Relaxed structures from a DFT study of S on Co's site at the basal ⟨a⟩ edge dislocation in Co (P63/mmc)

They can include metastable forms and reference structures, such as a clean host or a free molecule. Learned potentials proposed many of the starting structures, and made any amorphous part.

The defect in the perfect supercell (Co255S, net moment 421.3 μB), relaxed in RPBE with the first 22 atoms held:
256
Lattice="20.1267 0 0 10.0633 16.312 0 0 0 8.7151" pbc="T T T"
Co 8.805 6.117 0.726
Co 11.321 6.117 0.726
Co 18.869 10.195 0.726
Co 21.385 10.195 0.726
Co 10.063 0 1.453
Co 10.063 4.078 1.453
Co 20.127 12.234 1.453
Co 10.063 2.039 2.905
Co 10.063 6.117 2.905
Co 20.127 10.195 2.905
Co 20.126 14.273 2.905
Co 8.805 6.117 5.084
Co 11.321 6.117 5.084
Co 18.869 10.195 5.084
Co 21.385 10.195 5.084
Co 10.063 0 5.81
Co 10.063 4.078 5.81
Co 20.127 12.234 5.81
Co 10.063 2.039 7.263
Co 10.063 6.117 7.263
Co 20.127 10.195 7.263
Co 20.126 14.273 7.263
Co 3.78 2.041 0.724
Co 6.291 2.038 0.728
Co 8.806 2.039 0.727
Co 11.32 2.039 0.727
Co 13.836 2.038 0.728
Co 16.347 2.041 0.725
Co 18.86 2.07 0.721
Co 21.394 2.07 0.721
Co 3.774 6.117 0.726
Co 6.29 6.117 0.726
Co 13.837 6.117 0.726
Co 16.353 6.117 0.726
Co 18.867 6.122 0.726
Co 21.387 6.122 0.725
Co 6.29 10.195 0.726
Co 8.804 10.19 0.726
Co 11.323 10.19 0.726
Co 13.838 10.195 0.727
Co 16.354 10.195 0.726
Co 23.901 10.195 0.726
Co 8.797 14.243 0.723
Co 11.329 14.246 0.722
Co 13.844 14.272 0.725
Co 16.355 14.274 0.728
Co 18.87 14.273 0.726
Co 21.384 14.273 0.727
Co 23.899 14.274 0.727
Co 26.411 14.272 0.725
Co 2.515 4.074 1.447
Co 17.608 4.074 1.448
Co 12.579 12.238 1.448
Co 27.672 12.238 1.448
Co 2.535 0 1.454
Co 5.02 0.001 1.453
Co 7.548 0 1.452
Co 12.578 0 1.454
Co 15.105 0 1.452
Co 17.59 -0.001 1.455
S 20.113 0 1.465
Co 5.031 4.079 1.451
Co 7.547 4.077 1.452
Co 12.578 4.078 1.452
Co 15.092 4.079 1.451
Co 20.126 4.095 1.45
Co 5.031 8.156 1.451
Co 7.545 8.155 1.452
Co 10.062 8.154 1.451
Co 12.579 8.155 1.452
Co 15.094 8.156 1.451
Co 17.609 8.157 1.452
Co 20.126 8.158 1.451
Co 22.642 8.156 1.451
Co 10.062 12.216 1.451
Co 15.095 12.233 1.452
Co 17.61 12.234 1.452
Co 22.641 12.234 1.452
Co 25.156 12.233 1.451
Co 2.528 2.046 2.91
Co 5.036 2.04 2.906
Co 7.55 2.039 2.906
Co 12.577 2.039 2.906
Co 15.091 2.04 2.905
Co 17.599 2.046 2.911
Co 20.127 2.068 2.91
Co 5.033 6.118 2.905
Co 7.548 6.116 2.905
Co 12.579 6.116 2.905
Co 15.094 6.118 2.905
Co 17.611 6.119 2.905
Co 20.127 6.122 2.906
Co 22.642 6.119 2.905
Co 7.548 10.194 2.905
Co 10.063 10.19 2.907
Co 12.579 10.194 2.905
Co 15.097 10.194 2.905
Co 17.612 10.196 2.905
Co 22.643 10.196 2.905
Co 25.158 10.194 2.905
Co 10.062 14.242 2.913
Co 12.591 14.266 2.911
Co 15.1 14.272 2.905
Co 17.613 14.273 2.906
Co 22.641 14.273 2.906
Co 25.154 14.272 2.905
Co 27.663 14.266 2.911
Co 1.273 -0.001 3.646
Co 3.78 0 3.634
Co 6.291 0 3.63
Co 8.806 0 3.632
Co 11.32 0 3.631
Co 13.835 0 3.629
Co 16.346 0 3.633
Co 18.853 -0.001 3.645
Co 3.773 4.082 3.629
Co 6.289 4.078 3.63
Co 8.804 4.078 3.631
Co 11.32 4.078 3.631
Co 13.836 4.077 3.63
Co 16.352 4.081 3.63
Co 18.87 4.074 3.632
Co 21.38 4.074 3.631
Co 6.288 8.156 3.63
Co 8.803 8.155 3.63
Co 11.321 8.155 3.63
Co 13.836 8.156 3.63
Co 16.352 8.156 3.631
Co 18.867 8.156 3.63
Co 21.384 8.156 3.63
Co 23.9 8.156 3.63
Co 8.807 12.237 3.632
Co 11.317 12.238 3.632
Co 13.836 12.23 3.63
Co 16.352 12.234 3.631
Co 18.868 12.234 3.631
Co 21.383 12.234 3.631
Co 23.899 12.233 3.63
Co 26.415 12.23 3.63
Co 1.26 2.042 5.085
Co 3.776 2.039 5.085
Co 6.292 2.039 5.084
Co 8.806 2.039 5.085
Co 11.321 2.039 5.084
Co 13.836 2.039 5.084
Co 16.351 2.039 5.085
Co 18.867 2.042 5.086
Co 3.774 6.118 5.084
Co 6.29 6.117 5.084
Co 13.837 6.116 5.084
Co 16.353 6.118 5.084
Co 18.868 6.119 5.084
Co 21.385 6.119 5.083
Co 6.29 10.194 5.084
Co 8.805 10.193 5.084
Co 11.323 10.193 5.084
Co 13.838 10.194 5.084
Co 16.354 10.196 5.084
Co 23.901 10.195 5.084
Co 8.804 14.27 5.087
Co 11.324 14.269 5.087
Co 13.84 14.273 5.085
Co 16.355 14.274 5.084
Co 18.87 14.273 5.085
Co 21.384 14.273 5.084
Co 23.899 14.273 5.084
Co 26.414 14.273 5.086
Co -0.001 0 5.808
Co 2.504 0 5.809
Co 5.03 0 5.81
Co 7.547 0 5.811
Co 12.578 0 5.81
Co 15.095 -0.001 5.809
Co 17.621 -0.001 5.808
Co 2.515 4.08 5.808
Co 5.032 4.078 5.808
Co 7.547 4.078 5.81
Co 12.578 4.077 5.809
Co 15.093 4.077 5.808
Co 17.609 4.08 5.809
Co 20.125 4.083 5.811
Co 5.031 8.156 5.809
Co 7.546 8.155 5.809
Co 10.062 8.156 5.809
Co 12.579 8.155 5.809
Co 15.094 8.156 5.809
Co 17.609 8.157 5.809
Co 20.126 8.156 5.808
Co 22.642 8.156 5.809
Co 7.546 12.231 5.809
Co 10.062 12.229 5.812
Co 12.579 12.231 5.809
Co 15.095 12.235 5.809
Co 17.61 12.234 5.81
Co 22.641 12.234 5.809
Co 25.156 12.234 5.808
Co 2.522 2.04 7.258
Co 5.036 2.04 7.262
Co 7.549 2.039 7.264
Co 12.578 2.038 7.263
Co 15.091 2.039 7.263
Co 17.605 2.039 7.259
Co 20.127 2.047 7.253
Co 5.032 6.117 7.262
Co 7.548 6.117 7.263
Co 12.579 6.117 7.263
Co 15.095 6.117 7.262
Co 17.611 6.117 7.263
Co 20.126 6.118 7.263
Co 22.643 6.118 7.263
Co 7.548 10.195 7.263
Co 10.064 10.194 7.263
Co 12.58 10.195 7.262
Co 15.096 10.196 7.263
Co 17.611 10.196 7.263
Co 22.643 10.196 7.263
Co 25.158 10.196 7.263
Co 10.064 14.265 7.254
Co 12.586 14.273 7.259
Co 15.1 14.273 7.262
Co 17.613 14.274 7.264
Co 22.641 14.273 7.263
Co 25.154 14.273 7.262
Co 27.669 14.273 7.26
Co 1.267 0.001 7.967
Co 3.781 0 7.984
Co 6.29 0 7.991
Co 8.806 0 7.989
Co 11.319 0 7.989
Co 13.835 0 7.99
Co 16.346 -0.001 7.984
Co 18.861 -0.001 7.967
Co 3.776 4.078 7.986
Co 6.29 4.078 7.988
Co 8.805 4.078 7.989
Co 11.319 4.078 7.988
Co 13.834 4.077 7.988
Co 16.348 4.078 7.986
Co 18.864 4.073 7.989
Co 21.387 4.074 7.989
Co 6.288 8.157 7.988
Co 8.805 8.156 7.987
Co 11.32 8.155 7.987
Co 13.836 8.157 7.988
Co 16.352 8.155 7.987
Co 18.868 8.156 7.987
Co 21.384 8.156 7.987
Co 23.9 8.155 7.987
Co 8.8 12.238 7.989
Co 11.323 12.239 7.99
Co 13.839 12.233 7.986
Co 16.353 12.235 7.989
Co 18.868 12.234 7.989
Co 21.383 12.234 7.988
Co 23.898 12.234 7.988
Co 26.412 12.234 7.986
